Relaxed structures: Si0.59375Ge0.40625/Ge0.875Sn0.125 on Ge(001)

Each layer is strained to the substrate's lattice, and an alloy is one quasirandom cell.

A superlattice of the two layers (Ge61Si30Sn5), relaxed in r2SCAN:
96
Lattice="7.9903 0 0 0 7.9903 0 0 0 33.8027" pbc="T T T"
Ge 7.979 0.006 0.681
Ge 7.985 3.992 0.664
Si 3.998 4.095 0.736
Ge 4.004 7.895 0.76
Si 2.009 4.011 2.038
Si 5.98 4.041 2.038
Si 1.979 7.98 2.071
Si 6.01 7.951 2.088
Si 2.005 2.009 3.367
Ge 5.984 2.016 3.393
Si 1.957 5.986 3.374
Si 6.033 5.98 3.409
Si 0.038 2.033 4.719
Si 3.956 2.004 4.74
Si 0.015 5.958 4.732
Ge 3.98 5.988 4.729
Ge 0.018 0.001 6.054
Si 3.979 0.03 6.064
Si 0.043 3.995 6.075
Si 3.955 3.967 6.085
Ge 5.963 0.009 7.425
Si 1.999 3.991 7.45
Ge 5.995 3.986 7.395
Ge 2.03 0.004 7.481
Si 1.982 2.033 8.815
Ge 6.016 2.008 8.838
Si 2.033 5.956 8.804
Ge 5.957 5.981 8.825
Si 0.037 2.004 10.171
Ge 3.963 2.035 10.203
Ge 0.038 5.986 10.164
Si 3.958 5.953 10.195
Ge 0.024 0.028 11.556
Ge 0.017 3.967 11.57
Si 3.982 4.021 11.583
Ge 3.975 7.96 11.559
Si 2.023 3.99 12.943
Si 5.972 4.012 12.893
Si 5.995 7.971 12.889
Si 1.999 0.004 12.956
Si 1.98 5.99 14.245
Si 6.015 5.996 14.207
Si 2.008 1.998 14.282
Ge 5.984 1.992 14.252
Si 7.98 5.992 15.542
Si 0.018 1.995 15.603
Si 3.98 1.99 15.623
Ge 4.011 5.998 15.584
Ge 7.975 4.023 16.929
Ge 7.989 7.958 16.941
Ge 4.002 0.019 17.01
Ge 4.012 3.973 16.988
Ge 1.977 4.023 18.344
Ge 6.016 4.001 18.414
Ge 1.977 7.96 18.396
Ge 6.02 7.976 18.416
Ge 1.906 2.023 19.716
Ge 6.09 1.993 19.815
Ge 2.008 5.962 19.838
Ge 5.988 5.987 19.875
Ge 0.053 2.017 21.275
Sn 3.95 2.012 21.272
Ge 0.023 5.97 21.266
Ge 3.976 5.962 21.321
Ge 0.026 4.006 22.742
Ge 0.103 7.978 22.65
Ge 3.872 7.911 22.768
Ge 3.98 4.053 22.858
Sn 6.019 0.05 24.172
Ge 6.033 3.968 24.189
Ge 1.966 4.027 24.269
Ge 1.95 7.949 24.255
Ge 1.915 1.992 25.642
Ge 6.09 2.094 25.717
Ge 1.972 5.99 25.767
Sn 5.991 5.922 25.859
Ge 0.028 2.019 27.207
Sn 3.982 2.015 27.21
Ge 0.104 5.982 27.313
Ge 3.871 5.974 27.328
Ge 0.022 0.009 28.672
Ge 0.048 3.994 28.701
Ge 3.946 4.053 28.809
Ge 3.972 7.93 28.769
Ge 6.026 4.028 30.123
Ge 6.021 7.955 30.126
Ge 1.961 3.998 30.217
Ge 1.968 7.988 30.172
Ge 6.069 1.998 31.495
Ge 1.918 1.986 31.58
Ge 1.975 6.003 31.631
Ge 6.014 5.99 31.614
Ge 7.966 1.993 33.027
Ge 3.996 5.975 33.049
Sn 4.018 2.015 33.069
Ge 7.987 6.001 33.061
